Relaxed structures from a DFT study of the aqueous equilibrium [Ce(H2O)8]³⁺ + H2O ⇌ [Ce(OH)(H2O)8]²⁺ + H⁺

They can include metastable forms and fragments. Learned potentials proposed many of the starting structures.

A dissolved species (1 Ce, 18 H and 9 O atoms, charge +3, doublet), relaxed in B3LYP-D4 in a continuum of water:
28
pbc="F F F"
Ce -0.009 -0.017 0.025
O 2.147 -1.456 0.153
O 0.812 0.668 2.385
O -0.31 -2.298 -1.23
O -2.233 -0.082 -1.334
O 2.136 1.461 -0.076
O -2.061 0.641 1.506
O 0.68 0.281 -2.445
O -0.651 2.466 -0.347
O -0.66 -1.981 1.606
H -0.16 -2.051 2.435
H -1.56 2.613 -0.653
H 1.754 0.531 2.573
H -1.048 -2.286 -1.86
H -2.942 0.405 -0.883
H 2.907 -1.007 0.557
H 2.482 1.609 -0.97
H 0.224 -0.294 -3.08
H -1.986 1.494 1.963
H -2.23 -0.01 2.205
H 0.459 -2.601 -1.738
H 0.611 1.176 -2.812
H 0.339 0.281 3.138
H 2.071 -2.304 0.617
H -0.534 -2.829 1.152
H 2.039 2.346 0.311
H -2.189 0.294 -2.227
H -0.088 2.951 -0.971

A dissolved species (1 Ce, 16 H and 8 O atoms, charge +3, doublet), relaxed in B3LYP-D4 in a continuum of water:
25
pbc="F F F"
Ce 0.016 -0.026 0.029
O 0.622 2.105 1.307
O -0.635 1.979 -1.471
O 1.547 -0.063 -2.018
O -1.606 -0.957 -1.758
O 0.277 -2.564 -0.083
O 2.41 -0.381 0.893
O -2.349 0.653 0.776
O -0.279 -0.779 2.461
H 0.488 -0.697 3.051
H 0.526 2.096 2.273
H -2.997 0.745 0.059
H 0.684 -2.997 0.684
H 1.157 -0.328 -2.867
H -1.577 2.202 -1.533
H 2.667 0.131 1.677
H -1.439 -1.855 -2.087
H 2.675 -1.295 1.081
H 0.721 -2.939 -0.86
H -0.311 1.964 -2.386
H 2.366 -0.578 -1.934
H -1.029 -0.408 2.953
H -2.421 1.47 1.295
H 0.198 2.926 1.008
H -1.713 -0.406 -2.55

A dissolved species (1 Ce, 14 H and 7 O atoms, charge +3, doublet), relaxed in B3LYP-D4 in a continuum of water:
22
pbc="F F F"
Ce -0.208 0.167 -0.041
O 0.076 -2.243 -0.807
O 1.529 -0.58 1.64
O -1.539 -1.22 1.61
O 1.865 0.302 -1.511
O -1.269 0.284 -2.324
O -2.156 1.706 0.583
O 0.835 2.348 0.691
H -1.259 -2.132 1.793
H 2.369 -0.513 -1.667
H 0.763 -2.768 -0.366
H 1.306 -1.342 2.198
H -3.051 1.332 0.527
H 1.789 2.376 0.865
H -2.183 -0.017 -2.451
H 2.526 0.988 -1.322
H 0.631 3.162 0.202
H -0.774 -0.032 -3.097
H 2.432 -0.744 1.32
H -1.766 -0.835 2.472
H -2.118 2.158 1.442
H 0.201 -2.396 -1.758

A dissolved species (1 Ce, 18 H and 9 O atoms, charge +3, doublet), relaxed in B3LYP-D4 in a continuum of water:
28
pbc="F F F"
Ce 0.012 -0.001 -0.044
O -0.621 -0.203 2.463
O 2.209 0.273 -1.389
O 0.292 2.456 0.739
O -0.507 -1.225 -2.267
O -0.356 1.671 -2.015
O 2.04 0.307 1.585
O -1.699 -1.948 0.302
O -2.406 0.948 0.095
O 1.225 -2.273 0.285
H 0.914 -2.999 -0.28
H -0.515 2.594 -1.762
H -1.569 -0.249 2.663
H -0.65 -2.18 -2.174
H -1.632 -2.383 1.168
H 0.752 2.531 1.59
H 2.873 0.491 1.123
H -2.831 0.881 0.965
H 2.086 0.501 -2.324
H -2.624 -1.663 0.233
H -0.267 0.486 3.047
H 2.82 -0.481 -1.385
H 2.188 -2.251 0.168
H 2.226 -0.461 2.148
H -2.495 1.88 -0.162
H -0.517 2.983 0.832
H 0.138 -1.126 -2.985
H -1.082 1.441 -2.617

A dissolved species (1 Ce, 18 H and 9 O atoms, charge +3, doublet), relaxed in B3LYP-D4 in a continuum of water:
28
pbc="F F F"
Ce 0.049 -0.043 0.055
O 1.825 -1.758 -0.703
O 1.648 0.89 -1.795
O -0.954 -2.448 -0.113
O -0.505 1.35 2.195
O 2.186 1.005 1.067
O 0.53 -1.391 2.205
O -0.65 2.353 -0.648
O -1.066 -0.376 -2.275
O -2.531 0.045 0.461
H 1.651 -2.661 -0.39
H 2.753 -1.579 -0.485
H 1.823 0.283 -2.532
H 1.368 1.722 -2.208
H -1.496 -2.712 0.648
H -1.522 -2.581 -0.888
H -1.445 1.556 2.32
H -0.046 2.203 2.254
H 2.548 0.58 1.86
H 2.919 1.044 0.432
H 0.748 -0.843 2.975
H 1.226 -2.066 2.159
H -1.234 2.809 -0.022
H -1.085 2.435 -1.512
H -2.029 -0.261 -2.296
H -0.723 0.206 -2.972
H -3.032 -0.643 -0.005
H -2.955 0.882 0.212

A dissolved species (1 Ce, 16 H and 8 O atoms, charge +3, doublet), relaxed in B3LYP-D4 in a continuum of water:
25
pbc="F F F"
Ce 0 -0.04 0.01
O 0.576 2.05 1.394
O -0.505 2.043 -1.405
O 1.529 -0.157 -2.048
O -1.574 -0.86 -1.849
O 0.182 -2.582 -0.078
O 2.416 -0.343 0.837
O -2.362 0.622 0.761
O -0.257 -0.78 2.457
H 0.517 -0.696 3.038
H 0.352 2.023 2.338
H -3.01 0.731 0.047
H 0.593 -3.02 0.685
H 1.176 -0.617 -2.826
H -0.272 1.999 -2.347
H 2.652 0.132 1.65
H -1.429 -1.752 -2.205
H 2.715 -1.257 0.974
H 0.589 -2.985 -0.862
H -1.408 2.398 -1.376
H 2.411 -0.536 -1.899
H -0.999 -0.402 2.956
H -2.438 1.422 1.305
H 0.221 2.891 1.064
H -1.674 -0.283 -2.623

A dissolved species (1 Ce, 14 H and 7 O atoms, charge +3, doublet), relaxed in B3LYP-D4 in a continuum of water:
22
pbc="F F F"
Ce 0.13 -0.091 0.147
O -2.065 0.193 1.369
O 0.841 -2.508 0.376
O 1.484 1.994 0.69
O -1.546 -1.372 -1.265
O 1.639 -0.21 -1.885
O -0.9 1.724 -1.314
O 0.825 -0.332 2.581
H -1.21 1.475 -2.2
H 1.553 2.693 0.02
H 1.728 -2.706 0.718
H 0.822 0.45 3.155
H -2.06 0.609 2.247
H -1.321 -1.514 -2.2
H 1.945 -1.069 -2.219
H 1.3 2.451 1.527
H 0.715 -3.095 -0.386
H -2.823 0.574 0.898
H 0.418 -1.043 3.102
H -0.4 2.548 -1.432
H -2.472 -1.082 -1.26
H 1.398 0.309 -2.669

A dissolved species (1 Ce, 18 H and 9 O atoms, charge +3, doublet), relaxed in B3LYP-D4 in a continuum of water:
28
pbc="F F F"
Ce 0.016 0.014 -0.048
O -0.593 -0.12 2.466
O 2.185 0.116 -1.474
O 0.261 2.484 0.715
O -0.511 -1.267 -2.232
O -0.312 1.668 -2.038
O 2.106 0.464 1.476
O -1.697 -1.926 0.329
O -2.402 0.96 0.039
O 1.218 -2.231 0.423
H 0.955 -2.989 -0.124
H -1.005 1.422 -2.671
H -1.514 -0.368 2.645
H 0.206 -1.303 -2.885
H -1.608 -2.407 1.167
H 0.83 2.551 1.498
H 2.952 0.424 1.002
H -2.841 0.911 0.903
H 2.042 0.361 -2.402
H -2.626 -1.646 0.293
H -0.438 0.684 2.987
H 2.719 -0.694 -1.5
H 2.187 -2.206 0.381
H 2.204 -0.145 2.225
H -2.504 1.881 -0.249
H -0.551 2.966 0.937
H -0.771 -2.189 -2.079
H -0.506 2.585 -1.786

A dissolved species (1 Ce, 12 H and 6 O atoms, charge +3, doublet), relaxed in B3LYP-D4 in a continuum of water:
19
pbc="F F F"
Ce 0.23 0.245 0.384
O 0.022 2.664 -0.264
O -1.14 -0.108 2.435
O 2.632 -0.067 1.065
O 0.004 -2.239 0.141
O 0.879 -0.006 -2.032
O -2.05 0.213 -0.667
H 0.824 3.196 -0.397
H -0.708 -2.594 -0.417
H 2.832 -0.448 1.936
H -1.766 -0.849 2.477
H -2.806 -0.137 -0.168
H 0.734 0.737 -2.641
H 3.251 -0.486 0.443
H -1.59 0.646 2.852
H -0.577 2.901 -0.992
H -2.168 -0.09 -1.582
H 0.609 -0.804 -2.517
H 0.789 -2.775 -0.056

A dissolved species (1 Ce, 18 H and 9 O atoms, charge +3, doublet), relaxed in B3LYP-D4 in a continuum of water:
28
pbc="F F F"
Ce -0.014 -0.024 0.022
O 2.146 -1.456 0.146
O 0.818 0.666 2.38
O -0.304 -2.302 -1.235
O -2.245 -0.098 -1.325
O 2.134 1.451 -0.08
O -2.056 0.649 1.51
O 0.67 0.283 -2.449
O -0.652 2.461 -0.354
O -0.661 -1.982 1.608
H -0.251 -1.972 2.487
H -1.556 2.612 -0.673
H 1.757 0.509 2.57
H -1.051 -2.309 -1.854
H -2.945 0.435 -0.916
H 2.908 -0.996 0.532
H 2.474 1.607 -0.976
H 0.202 -0.272 -3.093
H -1.976 1.509 1.951
H -2.235 0.012 2.22
H 0.463 -2.599 -1.751
H 0.625 1.185 -2.805
H 0.336 0.291 3.134
H 2.081 -2.298 0.624
H -0.44 -2.846 1.226
H 2.042 2.333 0.314
H -2.191 0.206 -2.245
H -0.078 2.946 -0.969

A dissolved species (1 Ce, 18 H and 9 O atoms, charge +3, doublet), relaxed in B3LYP-D4 in a continuum of water:
28
pbc="F F F"
Ce -0.011 -0.021 0.024
O 2.145 -1.46 0.145
O 0.817 0.655 2.384
O -0.317 -2.298 -1.238
O -2.236 -0.081 -1.333
O 2.139 1.451 -0.08
O -2.061 0.623 1.51
O 0.672 0.287 -2.446
O -0.649 2.467 -0.32
O -0.654 -1.996 1.596
H -0.147 -2.074 2.42
H -1.561 2.624 -0.61
H 1.746 0.462 2.589
H -1.044 -2.282 -1.881
H -2.944 0.419 -0.897
H 2.912 -0.994 0.516
H 2.486 1.605 -0.973
H 0.165 -0.226 -3.094
H -2.022 1.504 1.916
H -2.203 0.007 2.245
H 0.458 -2.611 -1.73
H 0.678 1.197 -2.785
H 0.309 0.31 3.136
H 2.078 -2.288 0.647
H -0.524 -2.838 1.13
H 2.048 2.333 0.314
H -2.189 0.271 -2.236
H -0.093 2.955 -0.948

A dissolved species with 12 outer waters (1 Ce, 42 H and 21 O atoms, charge +3, doublet), relaxed in B3LYP-D4 in a continuum of water:
64
pbc="F F F"
Ce 0.46 0.071 -0.056
O 2.598 -1.294 -0.352
O 1.768 0.245 2.242
O 0.009 -2.045 -1.691
O -1.933 0.084 -1.09
O 2.464 1.839 -0.132
O -1.07 0.667 2.038
O 1.213 0.719 -2.441
O -0.494 2.527 -0.295
O -0.162 -2.123 1.189
H -0.148 -1.98 2.164
H -1.429 2.584 -0.01
H 2.737 0.144 2.12
H -0.871 -2.381 -1.458
H -2.471 0.829 -0.73
H 3.352 -0.901 0.136
H 2.61 2.053 -1.067
H 0.971 0.071 -3.136
H -0.986 1.61 2.248
H -2.041 0.489 1.968
H -0.069 -1.749 -2.633
H 0.75 1.548 -2.718
H 1.477 -0.422 2.892
H 2.483 -2.202 0.014
H 0.514 -2.821 1.008
H 2.176 2.681 0.298
H -2.361 -0.736 -0.75
H 0.024 3.165 0.25
O -0.043 -1.021 -4.19
H -0.848 -0.454 -4.268
H 0.067 -1.492 -5.029
O 1.303 3.927 1.176
H 1.272 3.594 2.112
H 1.548 4.863 1.21
O 4.291 0.294 1.165
H 3.905 1.054 0.673
H 5.215 0.512 1.357
O 1.904 -3.796 0.575
H 2.376 -4.407 1.159
H 1.77 -4.259 -0.29
O 1.267 2.643 3.537
H 0.401 2.568 3.965
H 1.428 1.761 3.124
O -0.378 2.884 -3.044
H -0.513 2.905 -2.07
H -1.075 2.278 -3.376
O -3.246 2.18 0.112
H -3.642 1.569 0.772
H -3.984 2.616 -0.34
O -2.071 0.721 -3.756
H -2.137 0.428 -2.814
H -2.975 0.711 -4.105
O -3.702 0.025 1.767
H -4.201 -0.185 2.57
H -3.539 -0.831 1.304
O -2.767 -2.111 0.317
H -1.861 -2.296 0.663
H -3.161 -2.965 0.086
O 1.373 -4.467 -1.983
H 0.72 -5.158 -2.172
H 0.861 -3.624 -1.971
O -0.065 -1.209 3.756
H -0.483 -1.485 4.585
H -0.581 -0.446 3.41

A dissolved species with 12 outer waters (1 Ce, 42 H and 21 O atoms, charge +3, doublet), relaxed in B3LYP-D4 in a continuum of water:
64
pbc="F F F"
Ce 0.211 0.197 0.308
O 2.466 -1.016 0.51
O 0.966 0.879 2.693
O -0.033 -2.141 -0.967
O -1.974 0.16 -1.143
O 2.266 1.835 0.352
O -1.839 0.962 1.848
O 1.13 0.491 -2.109
O -0.417 2.672 -0.194
O -0.334 -1.836 1.91
H -0.247 -1.581 2.858
H -1.386 2.801 -0.213
H 1.921 0.681 2.809
H -0.985 -2.401 -0.89
H -2.554 0.921 -0.922
H 2.98 -0.674 1.275
H 2.915 1.694 -0.374
H 0.865 -0.202 -2.76
H -1.464 1.631 2.443
H -2.316 0.336 2.45
H 0.123 -2.065 -1.935
H 0.84 1.362 -2.474
H 0.502 0.383 3.401
H 2.348 -1.977 0.664
H 0.319 -2.549 1.741
H 1.961 2.749 0.251
H -1.958 0.106 -2.126
H -0.1 2.917 -1.096
O 0.224 -1.556 -3.646
H 0.634 -1.946 -4.432
H -0.634 -1.16 -3.927
O 0.55 3.076 -2.727
H 0.011 3.424 -3.452
H 1.459 3.459 -2.836
O -2.755 -2.494 -0.801
H -2.927 -2.695 0.144
H -2.717 -1.514 -0.848
O -3.213 2.349 -0.041
H -2.992 1.912 0.813
H -4.103 2.722 0.049
O -2.092 -0.147 -3.903
H -2.024 0.655 -4.446
H -2.929 -0.562 -4.169
O -2.852 -2.883 1.968
H -1.895 -2.626 1.948
H -2.878 -3.785 2.32
O 3.145 3.855 -2.818
H 3.506 2.968 -2.587
H 3.502 4.058 -3.695
O 3.718 1.312 -1.932
H 4.452 0.688 -2.028
H 2.89 0.818 -2.146
O -3.083 -0.714 3.598
H -3.947 -0.477 3.967
H -3.203 -1.561 3.103
O -0.47 -0.755 4.424
H -0.243 -1.179 5.264
H -1.453 -0.727 4.374
O 3.659 0.137 2.742
H 4.014 -0.407 3.464
H 4.324 0.827 2.59
O 1.476 -3.574 0.745
H 1.695 -4.513 0.66
H 0.947 -3.32 -0.049

A dissolved species with 12 outer waters (1 Ce, 42 H and 21 O atoms, charge +3, doublet), relaxed in B3LYP-D4 in a continuum of water:
64
pbc="F F F"
Ce -0.064 0.172 0.167
O 1.956 -1.394 0.187
O 0.937 0.863 2.438
O -0.743 -2.301 -0.557
O -2.403 0.063 -0.979
O 2.339 1.461 -0.084
O -1.674 1.61 1.631
O 0.494 -0.081 -2.354
O -0.262 2.54 -0.762
O -1.008 -1.458 2.05
H -0.304 -1.922 2.574
H -1.107 3.029 -0.646
H 1.573 0.278 2.916
H -0.964 -2.433 -1.496
H -3.099 -0.359 -0.407
H 2.809 -1.132 0.591
H 2.736 1.573 -0.984
H -0.231 -0.581 -2.798
H -2.176 2.293 1.137
H -2.327 1.108 2.166
H -0.142 -3.022 -0.282
H 0.546 0.798 -2.798
H 0.229 1.068 3.065
H 1.809 -2.345 0.385
H -1.4 -2.151 1.493
H 2.162 2.362 0.227
H -2.835 0.86 -1.358
H 0.065 2.688 -1.676
O 0.987 -2.804 3.299
H 0.829 -3.236 4.152
H 1.718 -2.154 3.447
O -4.277 -1.088 0.595
H -5.17 -0.755 0.418
H -4.064 -0.786 1.509
O 1.097 -3.918 0.796
H 1.081 -3.719 1.762
H 1.617 -4.728 0.686
O 2.823 -0.8 3.533
H 3.253 -0.565 4.369
H 3.47 -0.593 2.816
O -3.222 -0.23 2.988
H -2.409 -0.782 2.89
H -3.507 -0.306 3.911
O 3.449 1.652 -2.574
H 3.474 0.686 -2.798
H 4.35 1.991 -2.688
O 3.013 -1.004 -2.983
H 3.348 -1.517 -2.232
H 2.077 -0.801 -2.743
O 0.942 2.474 -3.241
H 1.917 2.351 -3.155
H 0.779 2.83 -4.127
O 4.139 -0.08 1.28
H 5.037 -0.078 0.916
H 3.642 0.642 0.824
O -1.698 -1.529 -3.077
H -2.181 -0.959 -2.431
H -2.23 -1.555 -3.886
O -3.846 2.172 -2.126
H -4.793 1.975 -2.197
H -3.58 2.47 -3.011
O -2.717 3.531 -0.061
H -3.275 3.18 -0.794
H -2.988 4.449 0.087

A dissolved species with 12 outer waters (1 Ce, 42 H and 21 O atoms, charge +3, doublet), relaxed in B3LYP-D4 in a continuum of water:
64
pbc="F F F"
Ce 0.354 0.246 -0.056
O 2.429 -1.288 -0.025
O 1.527 1.298 2.028
O -0.411 -2.162 -0.914
O -1.982 0.383 -1.263
O 2.649 1.54 -0.637
O -1.52 1.178 1.559
O 0.845 0.156 -2.624
O -0.028 2.761 -0.751
O 0.092 -1.383 1.905
H -0.459 -1.361 2.72
H -0.968 3.023 -0.634
H 2.38 0.828 2.175
H -1.352 -2.247 -0.645
H -2.419 1.254 -1.159
H 3.029 -0.949 0.676
H 2.659 1.823 -1.566
H 0.015 -0.048 -3.117
H -1.135 1.408 2.434
H -2.239 0.536 1.778
H -0.382 -2.433 -1.863
H 1.107 1.06 -2.929
H 1.001 1.231 2.858
H 2.199 -2.204 0.241
H 0.391 -2.302 1.774
H 2.642 2.383 -0.142
H -1.949 0.168 -2.222
H 0.505 3.317 -0.137
O -1.542 -0.569 -3.8
H -1.748 -0.265 -4.696
H -1.228 -1.5 -3.879
O -3.454 -0.666 2.26
H -3.451 -1.202 1.426
H -4.367 -0.369 2.392
O 2.321 -1.978 -3.525
H 2.827 -2.352 -2.787
H 1.922 -1.151 -3.163
O -3.071 -1.841 -0.148
H -3.789 -2.244 -0.66
H -2.864 -0.984 -0.596
O -1.532 -1.145 4.104
H -2.36 -1.063 3.572
H -1.679 -1.853 4.749
O -0.231 -2.938 -3.547
H -0.368 -3.866 -3.788
H 0.738 -2.754 -3.646
O -2.705 2.851 -0.229
H -2.46 2.413 0.62
H -3.4 3.496 -0.033
O -0.294 1.278 4.045
H -0.409 1.888 4.789
H -0.726 0.428 4.297
O 3.881 -0.131 2.061
H 4.688 0.366 1.85
H 4.117 -0.689 2.819
O 1.851 3.758 0.963
H 1.758 3.006 1.595
H 2.098 4.539 1.479
O 1.179 -3.659 0.678
H 0.531 -3.364 -0.006
H 1.29 -4.615 0.574
O 1.478 2.759 -3.045
H 0.823 2.978 -2.343
H 1.197 3.228 -3.845

A dissolved species with 12 outer waters (1 Ce, 40 H and 20 O atoms, charge +3, doublet), relaxed in B3LYP-D4 in a continuum of water:
61
pbc="F F F"
Ce 0.319 0.346 -0.048
O 0.871 2.46 1.39
O -0.13 2.456 -1.389
O 1.652 0.051 -2.261
O -1.39 -0.751 -1.668
O 0.554 -2.237 0.125
O 2.763 -0.164 0.738
O -1.99 1.15 0.591
O -0.03 -0.346 2.432
H -0.083 0.452 3.005
H 0.365 2.457 2.24
H -2.439 1.772 -0.022
H 1.063 -2.439 0.94
H 1.178 -0.603 -2.838
H -1.074 2.693 -1.537
H 3.186 0.646 1.124
H -1.894 -1.396 -1.123
H 2.714 -0.831 1.459
H 1.047 -2.686 -0.61
H 0.354 2.578 -2.239
H 2.532 -0.364 -2.096
H -0.881 -0.827 2.588
H -2.394 1.251 1.483
H 0.556 3.23 0.889
H -2.054 -0.232 -2.179
O -2.454 -1.573 2.747
H -2.533 -2.281 3.403
H -2.479 -2.014 1.86
O -3.245 0.639 -3.184
H -2.974 0.749 -4.11
H -4.114 0.209 -3.224
O -0.515 2.058 3.684
H -0.313 2.329 4.592
H -1.48 1.859 3.648
O 3.609 2.242 1.656
H 3.904 2.297 2.578
H 2.656 2.49 1.671
O 2.035 -3.326 -1.874
H 2.829 -2.75 -1.771
H 2.346 -4.24 -1.79
O 1.563 2.474 -3.54
H 1.203 2.377 -4.434
H 1.718 1.553 -3.22
O -2.15 -2.603 0.237
H -2.477 -3.487 0.013
H -1.163 -2.67 0.244
O 3.87 -1.331 -1.437
H 3.67 -0.926 -0.557
H 4.811 -1.181 -1.613
O 1.995 -2.112 2.503
H 1.264 -1.512 2.783
H 2.277 -2.612 3.282
O -2.846 2.733 -1.483
H -3.423 3.507 -1.565
H -3.134 2.083 -2.165
O -3.008 1.092 3.139
H -2.983 0.107 3.116
H -3.92 1.343 3.352
O 0.278 -1.925 -3.551
H 0.821 -2.585 -3.069
H -0.433 -1.676 -2.918

A dissolved species with 12 outer waters (1 Ce, 40 H and 20 O atoms, charge +3, doublet), relaxed in B3LYP-D4 in a continuum of water:
61
pbc="F F F"
Ce 0.169 -0.04 0.104
O 0.917 2.016 1.457
O -0.499 1.985 -1.438
O 1.827 0.358 -1.794
O -1.46 -1.014 -1.617
O 0.319 -2.602 0.087
O 2.602 -0.744 0.853
O -2.161 0.654 0.818
O -0.117 -0.761 2.588
H -0.053 0.039 3.159
H 0.459 2.078 2.329
H -2.664 1.225 0.197
H 0.832 -2.908 0.861
H 1.417 0.498 -2.67
H -1.461 2.189 -1.351
H 3.074 0.015 1.281
H -0.98 -1.461 -2.355
H 2.523 -1.452 1.531
H 0.801 -2.94 -0.707
H -0.376 1.711 -2.371
H 2.555 -0.293 -1.904
H -0.987 -1.164 2.821
H -2.453 0.88 1.73
H 0.808 2.88 0.983
H -2.072 -0.406 -2.082
O 3.706 -1.604 -1.457
H 4.67 -1.591 -1.547
H 3.494 -1.361 -0.52
O -3.221 2.192 -1.214
H -3.71 3.024 -1.286
H -3.303 1.731 -2.082
O -0.019 -1.98 -3.747
H -0.438 -2.579 -4.383
H 0.678 -2.509 -3.283
O -0.034 0.754 -3.97
H 0.01 -0.23 -4.041
H 0.317 1.105 -4.802
O -0.299 1.685 3.859
H -0.021 1.965 4.743
H -1.282 1.599 3.876
O 0.742 4.118 -0.237
H 0.097 4.823 -0.079
H 0.285 3.476 -0.83
O 3.6 1.564 1.865
H 3.824 1.571 2.808
H 2.663 1.867 1.817
O -2.824 0.686 -3.428
H -1.934 0.818 -3.822
H -3.379 0.31 -4.128
O 1.739 -3.306 -2.165
H 2.572 -2.805 -1.978
H 2.001 -4.224 -2.333
O -2.894 1.01 3.454
H -2.944 0.037 3.6
H -3.746 1.376 3.734
O 1.751 -2.731 2.519
H 1.079 -2.086 2.84
H 2.061 -3.231 3.288
O -2.571 -1.728 3.42
H -3.135 -2.2 2.786
H -2.552 -2.29 4.211

A dissolved species with 12 outer waters (1 Ce, 40 H and 20 O atoms, charge +3, doublet), relaxed in B3LYP-D4 in a continuum of water:
61
pbc="F F F"
Ce 0.257 -1.182 0.121
O 1.4 1.083 0.645
O -0.44 0.418 -1.787
O 1.81 -1.77 -1.912
O -1.434 -2.556 -1.276
O 0.43 -3.711 0.599
O 2.755 -1.667 0.793
O -2.05 -0.551 0.897
O 0.335 -1.066 2.69
H 1.215 -0.746 2.973
H 0.761 1.797 0.899
H -2.72 -0.147 0.296
H 1.222 -3.98 1.117
H 1.902 -0.98 -2.501
H -0.84 1.277 -1.494
H 3.019 -1.045 1.505
H -0.932 -3.236 -1.773
H 2.874 -2.561 1.182
H 0.519 -4.158 -0.269
H 0.327 0.629 -2.369
H 2.672 -1.868 -1.474
H -0.295 -0.362 2.983
H -2.014 0.015 1.707
H 1.993 1.463 -0.043
H -1.937 -2.038 -1.943
O -3.1 1.555 5.215
H -2.636 1.986 5.95
H -3.828 2.16 5
O 2.85 0.237 2.781
H 3.505 0.793 3.229
H 2.418 0.793 2.09
O -0.495 2.864 1.401
H -1.056 2.868 0.58
H -0.283 3.79 1.593
O 3.168 2.06 -1.257
H 3.196 3.027 -1.344
H 4.08 1.8 -1.052
O 1.883 0.624 -3.187
H 2.053 0.869 -4.108
H 2.444 1.209 -2.622
O 2.797 -4.207 1.935
H 3.367 -4.93 1.625
H 2.806 -4.268 2.903
O 0.571 -4.238 -2.152
H 1.142 -3.456 -2.315
H 0.769 -4.882 -2.847
O -1.474 0.929 3.084
H -1.164 1.745 2.628
H -2.049 1.201 3.836
O -1.841 2.566 -0.896
H -2.678 2.049 -0.86
H -1.995 3.323 -1.51
O -3.809 0.641 -0.853
H -4.771 0.63 -0.735
H -3.62 0.157 -1.691
O -2.635 -0.699 -2.918
H -1.792 -0.217 -2.726
H -2.746 -0.7 -3.88
O -2.229 4.704 -2.586
H -2.02 4.503 -3.512
H -1.655 5.455 -2.366

A dissolved species with 12 outer waters (1 Ce, 40 H and 20 O atoms, charge +3, doublet), relaxed in B3LYP-D4 in a continuum of water:
61
pbc="F F F"
Ce -0.131 -0.193 -0.339
O 0.818 1.906 0.764
O -0.875 1.947 -1.742
O 1.217 -0.176 -2.525
O -1.794 -1.122 -2.06
O 0.08 -2.707 -0.477
O 2.369 -0.613 0.343
O -2.459 0.381 0.47
O -0.32 -0.968 2.07
H 0.389 -1.516 2.48
H 1.125 1.916 1.701
H -3.224 0.509 -0.133
H 0.919 -3.087 -0.127
H 1.329 -0.924 -3.151
H -1.632 1.721 -2.343
H 2.669 -0.351 1.248
H -1.471 -1.882 -2.592
H 2.548 -1.579 0.306
H -0.072 -3.093 -1.369
H -0.149 2.207 -2.331
H 2.121 0.19 -2.376
H -0.582 -0.302 2.748
H -2.535 1.103 1.138
H 0.228 2.686 0.676
H -2.194 -0.467 -2.671
O 1.573 -2.243 -4.376
H 2.431 -2.696 -4.334
H 1.475 -1.971 -5.303
O 3.169 -0.096 2.909
H 4.095 0.087 3.125
H 2.644 0.687 3.214
O 1.787 -2.413 3.152
H 2.381 -1.627 3.238
H 1.74 -2.82 4.03
O 1.49 1.932 3.438
H 1.701 2.771 3.875
H 0.594 1.658 3.758
O 3.685 0.689 -1.676
H 3.731 1.639 -1.49
H 3.34 0.279 -0.847
O -2.974 1.08 -3.199
H -3.745 1.074 -2.583
H -3.295 1.386 -4.06
O -0.549 -3.346 -3.068
H 0.205 -3.081 -3.647
H -0.913 -4.164 -3.438
O 2.444 -3.363 0.698
H 3.078 -4.089 0.603
H 2.292 -3.229 1.665
O -2.532 2.519 2.194
H -2.095 3.128 1.55
H -3.384 2.921 2.422
O -1.002 1.014 3.857
H -1.433 0.824 4.704
H -1.614 1.608 3.356
O -1.148 3.792 0.245
H -1.053 4.723 -0.004
H -1.192 3.274 -0.595
O -4.717 0.824 -1.131
H -5.253 1.571 -0.82
H -5.33 0.072 -1.17
